Relaxed structures from a DFT study of As on Si's site at the C core of the basal 90° Shockley partial in SiC (P63mc)

They can include metastable forms and reference structures, such as a clean host or a free molecule. Learned potentials proposed many of the starting structures, and made any amorphous part.

The defect in the dipole's cell (AsC448Si447, net moment 1 μB), relaxed in r2SCAN:
896
Lattice="19.5527 -20.1928 -1.5565 17.7566 20.1928 1.5522 0 0 12.3107" pbc="T T T"
C 8.894 -5.505 -0.07
C 17.579 -17.965 -0.01
Si 19.37 -17.341 -0.003
C 19.455 -15.448 -0.005
Si 15.939 -14.796 -0.008
Si 21.243 -14.822 -0.004
C 15.97 -12.906 -0.009
C 21.284 -12.92 -0.008
Si 14.206 -12.276 -0.011
Si 19.512 -12.287 -0.008
Si 24.852 -12.305 -0.013
C 14.205 -10.404 -0.013
C 19.521 -10.395 -0.01
C 24.865 -10.394 -0.01
Si 12.43 -9.793 -0.016
Si 17.743 -9.766 -0.011
Si 23.083 -9.753 -0.009
Si 28.433 -9.757 -0.012
C 12.413 -7.92 -0.022
C 17.722 -7.874 -0.012
C 23.076 -7.843 -0.009
C 28.442 -7.828 -0.006
Si 8.884 -7.354 -0.037
Si 14.173 -7.288 -0.015
Si 19.49 -7.241 -0.011
Si 24.858 -7.196 -0.007
Si 30.235 -7.203 -0.015
C 14.134 -5.413 -0.013
C 19.437 -5.351 -0.01
C 24.83 -5.284 -0.003
C 30.261 -5.287 -0.019
Si 10.653 -4.898 -0.031
Si 5.411 -4.813 -0.022
Si 15.877 -4.751 -0.011
Si 21.202 -4.705 -0.01
Si 32.082 -4.688 -0.009
Si 26.619 -4.616 0.032
C 10.685 -3.071 -0.035
C 5.493 -2.926 -0.016
C 15.778 -2.859 -0.005
C 21.087 -2.81 -0.013
C 32.163 -2.783 -0.014
Si 13.992 -2.26 -0.01
Si 3.794 -2.238 0.015
Si 19.267 -2.198 -0.009
Si 24.642 -2.115 0.012
Si 30.375 -2.107 -0.027
C 13.771 -0.37 0.011
C 19.055 -0.313 -0.007
C 36.011 -0.303 -0.001
Si 11.967 0.223 0.033
C 26.564 -2.682 0.092
C 4.066 -0.345 0.079
Si 5.955 0.24 0.135
Si 27.169 0.537 0.371
As 9.252 0.24 1.187
C 8.098 -2.99 1.337
Si 8.04 -4.856 1.444
Si 25.078 0.535 1.403
C 20.231 -17.979 1.539
Si 22.038 -17.361 1.545
C 22.119 -15.464 1.537
C 16.806 -15.433 1.53
Si 18.584 -14.808 1.532
Si 23.918 -14.846 1.532
C 13.326 -12.884 1.529
C 18.624 -12.912 1.53
C 23.953 -12.935 1.528
Si 16.857 -12.282 1.528
Si 22.178 -12.293 1.531
C 11.549 -10.412 1.525
C 16.861 -10.399 1.527
C 22.191 -10.392 1.53
C 27.54 -10.403 1.527
Si 9.773 -9.808 1.522
Si 15.085 -9.779 1.526
Si 20.408 -9.761 1.529
Si 25.76 -9.75 1.529
C 9.765 -7.944 1.509
C 15.065 -7.896 1.523
C 20.392 -7.861 1.529
C 25.762 -7.829 1.531
Si 11.531 -7.329 1.522
Si 16.825 -7.258 1.526
Si 22.167 -7.224 1.53
Si 27.549 -7.185 1.537
C 11.51 -5.469 1.524
C 6.265 -5.446 1.514
C 16.774 -5.372 1.528
C 22.119 -5.329 1.53
C 27.557 -5.266 1.548
Si 13.242 -4.79 1.522
Si 18.528 -4.726 1.529
Si 23.892 -4.674 1.534
Si 29.385 -4.654 1.534
C 2.89 -2.87 1.545
C 13.165 -2.896 1.53
C 18.413 -2.833 1.53
C 23.776 -2.78 1.535
C 29.455 -2.757 1.535
Si 6.379 -2.358 1.528
Si 11.386 -2.325 1.507
Si 16.611 -2.217 1.535
Si 21.939 -2.174 1.531
Si 33.117 -2.173 1.53
C 16.386 -0.331 1.549
C 21.692 -0.292 1.528
C 33.36 -0.28 1.503
Si 19.893 0.328 1.536
Si 35.161 0.337 1.528
Si 29.926 0.395 1.526
C 8.947 2.219 1.498
C 14.377 2.177 1.545
C 19.724 2.221 1.539
Si 10.755 2.782 1.534
Si 16.15 2.821 1.541
Si 21.468 2.865 1.538
Si 31.857 2.894 1.546
C 5.248 4.701 1.546
C 10.692 4.678 1.535
C 16.066 4.712 1.541
C 21.395 4.749 1.544
C 31.921 4.779 1.545
Si 7.053 5.319 1.521
Si 12.472 5.325 1.54
Si 17.837 5.355 1.541
Si 28.425 5.457 1.549
C 7.077 7.238 1.534
C 12.446 7.233 1.542
C 17.797 7.25 1.543
C 23.118 7.282 1.547
C 28.426 7.321 1.542
Si 10.655 7.859 1.541
Si 16.012 7.87 1.543
Si 21.341 7.887 1.544
Si 26.65 7.915 1.547
C 10.658 9.777 1.544
C 16.007 9.765 1.545
C 21.329 9.765 1.543
C 26.644 9.775 1.537
Si 14.23 10.404 1.545
Si 19.558 10.396 1.544
Si 24.868 10.382 1.539
C 24.867 12.25 1.534
C 14.252 12.31 1.549
C 19.572 12.287 1.546
Si 16.041 12.93 1.548
Si 21.348 12.899 1.543
C 21.391 14.781 1.545
Si 27.661 -2.092 1.608
C 11.132 -0.425 1.56
C 1.346 -0.316 1.556
Si 3.155 0.303 1.574
Si 14.56 0.283 1.568
C 3.354 2.196 1.56
C 30.083 2.288 1.56
C 24.91 2.386 1.551
Si 5.181 2.799 1.559
Si 26.662 2.991 1.602
C 26.664 4.846 1.573
Si 23.146 5.404 1.55
C 16.097 14.825 1.552
Si 17.893 15.45 1.552
C 18.005 17.346 1.559
Si 16.257 17.995 1.556
C 28.155 -0.238 1.738
C 6.718 -0.524 1.811
C 8.211 -0.519 2.581
Si 8.806 -2.358 2.913
Si 8.882 -7.336 3.041
C 8.877 -5.472 3.013
Si 10.619 -4.833 3.043
C 10.574 -2.936 3.047
Si 24.683 -2.119 3.044
C 24.41 -0.237 3
C 30.82 -0.248 3.016
Si 22.554 0.36 3.046
Si 7.919 2.764 3.029
C 17.574 -17.964 3.07
Si 19.366 -17.341 3.075
C 19.452 -15.448 3.072
Si 15.949 -14.782 3.07
Si 21.24 -14.821 3.074
C 15.977 -12.898 3.069
C 21.282 -12.919 3.07
Si 14.208 -12.278 3.069
Si 19.511 -12.287 3.07
Si 24.852 -12.305 3.066
C 14.207 -10.406 3.065
C 19.521 -10.396 3.068
C 24.866 -10.394 3.068
Si 12.432 -9.797 3.062
Si 17.742 -9.767 3.067
Si 23.084 -9.753 3.069
Si 28.433 -9.756 3.069
C 12.42 -7.929 3.056
C 17.721 -7.875 3.065
C 23.077 -7.843 3.069
C 28.442 -7.827 3.077
Si 14.174 -7.285 3.059
Si 19.49 -7.241 3.067
Si 24.859 -7.197 3.07
Si 30.235 -7.203 3.078
C 14.134 -5.407 3.058
C 19.436 -5.352 3.068
C 24.832 -5.287 3.07
C 30.263 -5.287 3.086
Si 5.412 -4.817 3.066
Si 15.875 -4.747 3.065
Si 21.2 -4.707 3.068
Si 32.088 -4.696 3.077
Si 26.622 -4.619 3.077
C 5.499 -2.941 3.075
C 15.769 -2.853 3.07
C 21.08 -2.815 3.068
C 32.183 -2.801 3.081
C 26.572 -2.687 3.079
Si 3.786 -2.248 3.085
Si 13.977 -2.248 3.074
Si 19.264 -2.199 3.07
Si 30.413 -2.111 3.072
C 13.685 -0.366 3.122
C 3.959 -0.347 3.125
C 19.044 -0.315 3.067
C 36 -0.302 3.078
Si 0.502 0.321 3.098
Si 17.243 0.311 3.077
Si 32.563 0.361 3.055
C 6.059 2.142 3.091
C 11.656 2.123 3.089
C 17.068 2.204 3.077
C 22.354 2.247 3.079
C 32.71 2.255 3.079
C 27.526 2.377 3.149
Si 13.451 2.783 3.087
Si 18.824 2.843 3.075
Si 24.07 2.93 3.1
Si 34.485 2.871 3.08
Si 29.276 2.999 3.094
C 7.944 4.672 3.051
C 13.375 4.683 3.08
C 18.74 4.73 3.079
C 24.03 4.801 3.1
C 29.3 4.85 3.083
Si 9.757 5.291 3.073
Si 15.156 5.336 3.082
Si 20.499 5.374 3.081
Si 25.782 5.444 3.107
Si 31.07 5.435 3.083
C 9.758 7.217 3.08
C 15.122 7.24 3.082
C 20.462 7.262 3.082
C 25.769 7.311 3.09
Si 7.977 7.87 3.077
Si 13.334 7.864 3.083
Si 18.683 7.878 3.081
Si 23.993 7.904 3.085
Si 29.31 7.918 3.082
C 13.332 9.77 3.085
C 18.672 9.765 3.082
C 23.984 9.77 3.079
Si 11.554 10.422 3.084
Si 16.899 10.4 3.084
Si 22.213 10.392 3.081
C 11.569 12.346 3.087
C 16.919 12.298 3.086
C 22.22 12.274 3.08
Si 18.701 12.919 3.086
Si 23.995 12.874 3.072
Si 13.367 12.953 3.086
C 18.755 14.808 3.089
C 13.412 14.853 3.087
Si 20.541 15.428 3.086
Si 15.223 15.468 3.09
C 15.328 17.366 3.092
Si 18.913 17.98 3.098
Si 5.743 0.249 3.18
Si 11.801 0.222 3.169
Si 27.875 0.565 3.444
Si 8.304 0.231 4.351
C 8.054 -3.005 4.498
Si 29.969 0.54 4.474
C 8.782 2.093 4.534
C 20.228 -17.978 4.615
Si 22.034 -17.357 4.622
C 22.117 -15.462 4.613
C 16.804 -15.435 4.609
Si 18.583 -14.809 4.612
Si 23.916 -14.845 4.609
C 13.322 -12.891 4.607
C 18.623 -12.913 4.609
C 23.952 -12.934 4.605
Si 16.857 -12.282 4.608
Si 22.177 -12.293 4.608
C 11.549 -10.412 4.601
C 16.86 -10.398 4.606
C 22.191 -10.392 4.607
C 27.539 -10.404 4.605
Si 9.773 -9.808 4.596
Si 15.085 -9.776 4.603
Si 20.409 -9.76 4.607
Si 25.76 -9.75 4.607
C 9.766 -7.943 4.58
C 15.064 -7.892 4.6
C 20.394 -7.859 4.606
C 25.761 -7.827 4.61
Si 11.529 -7.324 4.585
Si 16.825 -7.257 4.603
Si 22.17 -7.221 4.607
Si 27.545 -7.176 4.616
C 6.258 -5.463 4.597
C 11.509 -5.46 4.575
C 16.773 -5.372 4.603
C 22.126 -5.324 4.607
C 27.535 -5.242 4.627
Si 8.02 -4.867 4.555
Si 13.249 -4.799 4.596
Si 18.527 -4.726 4.606
Si 23.904 -4.667 4.607
Si 29.339 -4.603 4.611
C 2.89 -2.866 4.625
C 13.182 -2.918 4.603
C 18.412 -2.834 4.607
C 23.81 -2.765 4.598
C 29.337 -2.629 4.607
Si 11.415 -2.364 4.615
Si 6.37 -2.299 4.618
Si 16.611 -2.218 4.609
Si 21.951 -2.172 4.6
Si 33.128 -2.174 4.612
C 1.351 -0.317 4.648
C 16.402 -0.331 4.613
C 21.693 -0.292 4.576
C 33.361 -0.282 4.61
Si 14.589 0.286 4.626
Si 19.892 0.328 4.596
Si 35.159 0.337 4.621
Si 25.118 0.387 4.599
C 3.361 2.191 4.646
C 14.396 2.18 4.617
C 19.719 2.22 4.612
C 24.957 2.285 4.632
C 30.141 2.39 4.623
Si 10.677 2.689 4.607
Si 5.192 2.791 4.647
Si 16.161 2.824 4.616
Si 21.462 2.865 4.615
Si 31.891 2.936 4.62
C 10.652 4.624 4.615
C 5.251 4.696 4.629
C 16.071 4.714 4.618
C 21.392 4.751 4.62
C 26.662 4.833 4.649
C 31.94 4.808 4.621
Si 7.056 5.314 4.607
Si 12.451 5.298 4.617
Si 17.84 5.357 4.619
Si 23.14 5.417 4.626
Si 28.425 5.447 4.632
C 7.077 7.235 4.615
C 12.435 7.218 4.619
C 17.799 7.252 4.62
C 23.114 7.291 4.624
C 28.425 7.315 4.623
Si 10.653 7.86 4.619
Si 16.014 7.871 4.62
Si 21.339 7.891 4.621
Si 26.651 7.914 4.626
C 10.658 9.777 4.622
C 16.007 9.766 4.622
C 21.328 9.768 4.619
C 26.643 9.774 4.615
Si 14.23 10.407 4.623
Si 19.557 10.397 4.621
Si 24.869 10.386 4.616
C 14.252 12.313 4.625
C 19.572 12.287 4.623
C 24.868 12.257 4.611
Si 16.041 12.931 4.625
Si 21.348 12.899 4.621
C 16.096 14.826 4.628
C 21.39 14.779 4.623
Si 17.892 15.452 4.629
C 18.004 17.35 4.636
Si 16.253 17.995 4.633
Si 27.38 -2.063 4.674
C 6.565 -0.399 4.722
Si 3.164 0.299 4.679
Si 26.668 2.973 4.676
C 11.015 -0.532 4.817
C 26.893 -0.232 4.799
C 9.481 -0.552 5.515
Si 8.973 -2.386 5.975
C 17.578 -17.965 6.146
Si 15.939 -14.796 6.147
C 15.97 -12.906 6.146
C 21.283 -12.92 6.148
Si 14.206 -12.277 6.144
Si 19.512 -12.287 6.147
Si 24.852 -12.306 6.143
C 14.205 -10.404 6.141
C 19.521 -10.395 6.145
C 24.865 -10.395 6.146
Si 12.43 -9.793 6.139
Si 17.743 -9.766 6.144
Si 23.084 -9.753 6.146
Si 28.434 -9.756 6.144
C 12.414 -7.92 6.131
C 17.722 -7.874 6.142
C 23.076 -7.843 6.147
C 28.443 -7.828 6.149
Si 8.884 -7.352 6.118
Si 14.173 -7.285 6.138
Si 19.491 -7.241 6.144
Si 24.858 -7.196 6.149
Si 30.235 -7.203 6.141
C 8.89 -5.503 6.089
C 14.133 -5.408 6.138
C 19.438 -5.351 6.144
C 30.261 -5.286 6.137
Si 10.646 -4.889 6.129
Si 5.407 -4.815 6.135
Si 15.876 -4.75 6.143
Si 21.203 -4.706 6.144
Si 32.082 -4.688 6.146
C 10.654 -3.057 6.134
C 5.484 -2.931 6.14
C 15.777 -2.858 6.147
C 21.088 -2.81 6.141
C 32.164 -2.783 6.142
Si 13.991 -2.256 6.148
Si 19.269 -2.198 6.143
Si 30.375 -2.107 6.129
C 19.058 -0.312 6.145
C 24.232 -0.261 6.102
C 30.642 -0.216 6.081
Si 22.489 0.351 6.127
Si 32.497 0.371 6.127
C 11.688 2.122 6.141
C 22.344 2.246 6.15
Si 7.944 2.734 6.117
Si 13.465 2.795 6.149
C 7.953 4.655 6.14
Si 19.369 -17.342 6.154
C 19.454 -15.449 6.151
Si 21.242 -14.822 6.152
C 24.83 -5.284 6.153
Si 26.619 -4.616 6.188
C 26.564 -2.682 6.247
Si 3.785 -2.239 6.172
Si 24.642 -2.115 6.167
C 13.785 -0.367 6.169
C 4.034 -0.344 6.236
C 36.009 -0.303 6.155
Si 11.988 0.227 6.209
Si 0.495 0.323 6.176
Si 17.245 0.311 6.154
C 6.09 2.146 6.2
C 17.068 2.204 6.157
C 32.698 2.256 6.158
C 27.514 2.354 6.227
Si 18.825 2.841 6.155
Si 24.064 2.934 6.154
Si 29.268 2.947 6.177
Si 34.481 2.867 6.162
C 13.381 4.689 6.155
C 18.74 4.729 6.158
C 24.027 4.803 6.158
C 29.293 4.819 6.169
Si 9.757 5.288 6.152
Si 15.16 5.339 6.156
Si 20.5 5.373 6.159
Si 25.781 5.442 6.18
Si 31.063 5.424 6.161
C 9.758 7.215 6.156
C 15.123 7.241 6.158
C 20.463 7.262 6.16
C 25.769 7.309 6.166
Si 7.977 7.87 6.155
Si 13.334 7.862 6.157
Si 18.683 7.878 6.16
Si 23.993 7.903 6.162
Si 29.31 7.919 6.159
C 13.334 9.767 6.16
C 18.672 9.765 6.16
C 23.984 9.77 6.156
Si 11.556 10.417 6.162
Si 16.899 10.4 6.161
Si 22.211 10.39 6.158
C 11.575 12.334 6.165
C 16.919 12.298 6.164
C 22.218 12.27 6.158
Si 18.7 12.919 6.163
Si 23.992 12.865 6.152
Si 13.37 12.95 6.166
C 13.418 14.849 6.17
C 18.754 14.809 6.166
Si 20.54 15.43 6.165
Si 15.226 15.467 6.168
C 15.335 17.365 6.172
Si 18.912 17.98 6.179
Si 5.898 0.246 6.298
Si 27.169 0.537 6.527
Si 9.408 0.209 7.343
C 8.077 -3.019 7.524
Si 8.032 -4.87 7.612
Si 25.078 0.535 7.558
C 8.972 2.105 7.582
C 20.231 -17.979 7.696
Si 22.039 -17.361 7.703
C 22.119 -15.464 7.693
C 16.806 -15.433 7.686
Si 18.584 -14.808 7.688
Si 23.918 -14.849 7.688
C 13.326 -12.884 7.684
C 18.623 -12.912 7.686
C 23.953 -12.937 7.684
Si 16.857 -12.282 7.684
Si 22.178 -12.293 7.686
C 11.55 -10.413 7.679
C 16.861 -10.399 7.682
C 22.191 -10.393 7.685
C 27.54 -10.405 7.682
Si 9.773 -9.811 7.676
Si 15.085 -9.779 7.68
Si 20.409 -9.761 7.685
Si 25.761 -9.751 7.684
C 9.767 -7.948 7.662
C 15.066 -7.897 7.675
C 20.392 -7.861 7.684
C 25.763 -7.829 7.687
Si 11.532 -7.33 7.675
Si 16.826 -7.259 7.68
Si 22.168 -7.224 7.685
Si 27.549 -7.185 7.692
C 6.259 -5.456 7.671
C 11.512 -5.471 7.674
C 16.777 -5.374 7.68
C 22.119 -5.33 7.685
C 27.557 -5.266 7.704
Si 13.245 -4.793 7.677
Si 18.53 -4.727 7.682
Si 23.892 -4.674 7.689
Si 29.385 -4.654 7.69
C 2.886 -2.872 7.702
C 13.174 -2.901 7.685
C 18.418 -2.834 7.682
C 23.776 -2.78 7.69
C 29.455 -2.757 7.69
Si 6.371 -2.362 7.68
Si 11.399 -2.321 7.67
Si 16.619 -2.218 7.686
Si 21.939 -2.174 7.686
Si 33.117 -2.173 7.685
C 11.158 -0.428 7.729
C 1.34 -0.317 7.716
C 16.403 -0.332 7.699
C 21.692 -0.292 7.683
C 33.36 -0.28 7.659
Si 3.146 0.303 7.737
Si 14.589 0.284 7.718
Si 19.893 0.328 7.691
Si 35.16 0.336 7.685
Si 29.926 0.395 7.681
C 3.351 2.195 7.719
C 14.385 2.178 7.698
C 19.723 2.22 7.694
C 30.083 2.288 7.715
C 24.91 2.386 7.706
Si 5.179 2.799 7.716
Si 10.757 2.76 7.674
Si 16.155 2.823 7.696
Si 21.468 2.865 7.693
Si 31.858 2.894 7.701
C 5.247 4.7 7.704
C 10.689 4.664 7.69
C 16.068 4.713 7.696
C 21.395 4.749 7.699
C 26.664 4.846 7.729
C 31.921 4.779 7.7
Si 7.054 5.312 7.678
Si 12.47 5.319 7.695
Si 17.838 5.356 7.696
Si 23.146 5.404 7.705
Si 28.425 5.457 7.704
C 7.077 7.234 7.691
C 12.444 7.229 7.697
C 17.798 7.251 7.698
C 23.118 7.282 7.701
C 28.425 7.321 7.697
Si 10.655 7.857 7.697
Si 16.013 7.871 7.698
Si 21.341 7.887 7.699
Si 26.65 7.915 7.702
C 10.658 9.776 7.7
C 16.007 9.765 7.7
C 21.329 9.765 7.698
C 26.644 9.775 7.691
Si 14.23 10.404 7.701
Si 19.558 10.396 7.699
Si 24.868 10.383 7.694
C 14.252 12.31 7.704
C 19.572 12.286 7.701
C 24.867 12.25 7.689
Si 16.041 12.93 7.704
Si 21.347 12.898 7.698
C 16.096 14.824 7.707
C 21.388 14.779 7.7
Si 17.892 15.45 7.707
C 18.004 17.346 7.715
Si 16.256 17.995 7.711
Si 27.661 -2.092 7.764
Si 26.662 2.991 7.757
C 6.712 -0.519 7.896
C 28.155 -0.239 7.893
C 8.22 -0.507 8.559
Si 8.818 -2.329 9.081
Si 7.945 2.719 9.147
C 17.574 -17.964 9.226
Si 19.366 -17.34 9.231
C 19.452 -15.447 9.228
Si 15.949 -14.782 9.225
Si 21.24 -14.821 9.229
C 15.977 -12.898 9.224
C 21.282 -12.919 9.225
Si 14.209 -12.279 9.224
Si 19.511 -12.287 9.225
Si 24.854 -12.308 9.22
C 14.208 -10.407 9.22
C 19.521 -10.396 9.224
C 24.867 -10.396 9.223
Si 12.433 -9.799 9.217
Si 17.742 -9.768 9.222
Si 23.084 -9.754 9.224
Si 28.433 -9.756 9.223
C 12.421 -7.932 9.209
C 17.721 -7.875 9.22
C 23.077 -7.843 9.224
C 28.442 -7.828 9.232
Si 8.884 -7.347 9.195
Si 14.177 -7.29 9.212
Si 19.489 -7.242 9.222
Si 24.859 -7.197 9.225
Si 30.235 -7.203 9.233
C 8.881 -5.492 9.167
C 14.141 -5.416 9.208
C 19.436 -5.352 9.223
C 24.832 -5.287 9.225
C 30.263 -5.287 9.241
Si 5.409 -4.821 9.22
Si 10.619 -4.841 9.193
Si 15.88 -4.751 9.218
Si 21.2 -4.708 9.224
Si 32.088 -4.696 9.232
Si 26.622 -4.619 9.232
C 10.584 -2.956 9.193
C 5.493 -2.942 9.229
C 15.785 -2.857 9.221
C 21.081 -2.815 9.224
C 32.183 -2.801 9.237
C 26.572 -2.687 9.234
Si 13.999 -2.255 9.223
Si 3.784 -2.249 9.241
Si 19.265 -2.2 9.225
Si 24.682 -2.119 9.199
Si 30.413 -2.111 9.227
C 19.047 -0.316 9.223
C 36 -0.302 9.236
C 24.409 -0.237 9.155
C 30.819 -0.248 9.172
Si 17.248 0.31 9.233
Si 22.553 0.36 9.202
Si 32.563 0.361 9.21
C 6.071 2.127 9.238
C 11.671 2.114 9.236
C 17.069 2.204 9.233
C 22.353 2.247 9.235
C 32.71 2.255 9.235
Si 13.456 2.784 9.24
Si 18.824 2.843 9.231
Si 34.484 2.871 9.236
Si 29.276 2.998 9.249
C 7.955 4.643 9.194
C 13.378 4.683 9.235
C 18.74 4.73 9.235
C 29.3 4.85 9.239
Si 9.76 5.282 9.225
Si 15.158 5.336 9.236
Si 20.5 5.374 9.237
Si 31.07 5.435 9.238
C 9.758 7.211 9.234
C 15.122 7.24 9.237
C 20.462 7.262 9.237
C 25.769 7.31 9.245
Si 7.978 7.868 9.231
Si 13.334 7.862 9.238
Si 18.683 7.878 9.237
Si 23.993 7.903 9.24
Si 29.31 7.916 9.237
C 13.332 9.769 9.24
C 18.672 9.765 9.238
C 23.983 9.769 9.234
Si 11.554 10.422 9.239
Si 16.899 10.4 9.239
Si 22.211 10.39 9.236
C 11.569 12.346 9.243
C 16.919 12.298 9.241
C 22.218 12.27 9.236
Si 18.7 12.918 9.241
Si 23.992 12.868 9.229
Si 13.367 12.953 9.241
C 18.753 14.808 9.244
C 13.412 14.853 9.243
Si 20.538 15.427 9.242
Si 15.223 15.468 9.245
C 15.328 17.366 9.248
C 3.973 -0.351 9.279
C 13.737 -0.369 9.266
Si 5.768 0.231 9.313
Si 11.883 0.207 9.294
Si 0.502 0.321 9.257
C 27.526 2.377 9.304
Si 24.07 2.929 9.255
C 24.029 4.801 9.255
Si 25.782 5.444 9.262
Si 18.91 17.979 9.256
Si 27.875 0.565 9.599
Si 8.355 0.204 10.36
C 8.039 -3.049 10.63
Si 29.969 0.54 10.63
C 9.767 -7.948 10.736
Si 11.531 -7.329 10.739
C 11.516 -5.467 10.726
Si 8.015 -4.889 10.7
Si 13.262 -4.815 10.748
C 13.221 -2.945 10.749
Si 11.466 -2.401 10.744
C 21.693 -0.293 10.733
C 8.802 2.07 10.686
C 20.23 -17.977 10.769
Si 22.037 -17.358 10.775
C 22.119 -15.462 10.767
C 16.804 -15.435 10.765
Si 18.583 -14.809 10.767
Si 23.919 -14.847 10.761
C 13.323 -12.891 10.763
C 18.623 -12.913 10.765
C 23.953 -12.936 10.759
Si 16.857 -12.282 10.764
Si 22.178 -12.293 10.763
C 11.55 -10.413 10.757
C 16.861 -10.399 10.762
C 22.191 -10.393 10.763
C 27.539 -10.405 10.759
Si 9.774 -9.811 10.752
Si 15.085 -9.777 10.759
Si 20.409 -9.76 10.762
Si 25.76 -9.75 10.762
C 15.064 -7.894 10.756
C 20.394 -7.859 10.761
C 25.761 -7.827 10.765
Si 16.825 -7.258 10.759
Si 22.17 -7.221 10.763
Si 27.545 -7.176 10.771
C 6.252 -5.474 10.751
C 16.774 -5.373 10.76
C 22.126 -5.324 10.763
C 27.535 -5.242 10.782
Si 18.528 -4.727 10.762
Si 23.904 -4.667 10.762
Si 29.339 -4.603 10.766
C 2.892 -2.866 10.782
C 18.414 -2.834 10.764
C 23.81 -2.765 10.754
C 29.337 -2.629 10.762
Si 6.383 -2.312 10.765
Si 16.615 -2.22 10.765
Si 21.95 -2.172 10.756
Si 33.128 -2.174 10.767
Si 27.38 -2.063 10.83
C 1.361 -0.317 10.804
C 16.407 -0.333 10.773
C 33.36 -0.282 10.765
Si 3.182 0.298 10.834
Si 14.598 0.284 10.783
Si 19.891 0.328 10.753
Si 35.158 0.338 10.777
Si 25.118 0.387 10.754
C 3.369 2.189 10.801
C 14.394 2.179 10.775
C 19.719 2.22 10.769
C 24.957 2.285 10.787
C 30.14 2.39 10.778
Si 10.686 2.681 10.752
Si 5.204 2.781 10.796
Si 16.159 2.824 10.773
Si 21.461 2.865 10.771
Si 31.891 2.936 10.775
Si 26.668 2.973 10.831
C 10.655 4.619 10.767
C 5.256 4.688 10.781
C 16.071 4.714 10.774
C 21.392 4.751 10.775
C 26.662 4.833 10.804
C 31.94 4.808 10.776
Si 7.062 5.301 10.752
Si 12.452 5.297 10.771
Si 17.84 5.356 10.774
Si 23.14 5.416 10.782
Si 28.425 5.446 10.787
C 7.08 7.227 10.766
C 12.436 7.217 10.774
C 17.799 7.251 10.776
C 23.114 7.29 10.779
C 28.426 7.314 10.778
Si 10.653 7.858 10.772
Si 16.014 7.871 10.776
Si 21.339 7.89 10.776
Si 26.651 7.913 10.781
C 10.658 9.776 10.777
C 16.007 9.766 10.777
C 21.327 9.766 10.775
C 26.644 9.772 10.769
Si 14.23 10.406 10.778
Si 19.557 10.396 10.777
Si 24.868 10.382 10.771
C 14.252 12.313 10.78
C 19.571 12.286 10.779
C 24.867 12.251 10.766
Si 16.041 12.931 10.78
Si 21.346 12.897 10.776
C 16.096 14.825 10.783
C 21.388 14.778 10.778
Si 17.892 15.451 10.785
C 18.003 17.349 10.793
Si 16.253 17.995 10.789
C 11.117 -0.572 10.875
C 6.631 -0.417 10.854
C 26.893 -0.232 10.954
C 9.636 -0.797 11.142
Si 9.021 -2.393 12.035
C 30.642 -0.216 12.236
C 24.232 -0.261 12.258
Si 0.499 0.323 12.329
Si 17.241 0.31 12.315
Si 22.489 0.351 12.283
Si 32.496 0.371 12.283
C 11.672 2.119 12.301
C 17.066 2.203 12.314
C 22.344 2.246 12.305
C 32.698 2.257 12.313
Si 7.945 2.74 12.263
Si 13.458 2.792 12.306
Si 18.824 2.841 12.311
Si 24.064 2.934 12.309
Si 29.268 2.947 12.332
Si 34.48 2.868 12.317
C 7.957 4.657 12.291
C 13.379 4.687 12.311
C 18.74 4.729 12.313
C 24.027 4.803 12.314
C 29.293 4.819 12.325
Si 9.761 5.29 12.303
Si 15.159 5.338 12.311
Si 20.5 5.372 12.315
Si 25.782 5.442 12.336
Si 31.063 5.424 12.317
C 9.759 7.216 12.31
C 15.123 7.24 12.313
C 20.462 7.262 12.316
C 25.769 7.309 12.322
Si 7.978 7.868 12.307
Si 13.335 7.863 12.312
Si 18.683 7.878 12.315
Si 23.993 7.902 12.318
Si 29.31 7.918 12.314
C 13.334 9.768 12.315
C 18.672 9.765 12.316
C 23.983 9.769 12.312
Si 11.556 10.417 12.316
Si 16.899 10.4 12.317
Si 22.21 10.388 12.314
C 11.575 12.334 12.32
C 16.919 12.298 12.319
C 22.215 12.265 12.313
Si 13.37 12.95 12.321
Si 18.7 12.919 12.318
Si 23.988 12.859 12.307
C 13.418 14.849 12.325
C 18.754 14.809 12.322
Si 20.54 15.43 12.321
Si 15.226 15.467 12.324
C 15.335 17.365 12.328
Si 18.914 17.98 12.335
C 6.104 2.139 12.355
C 27.514 2.354 12.383
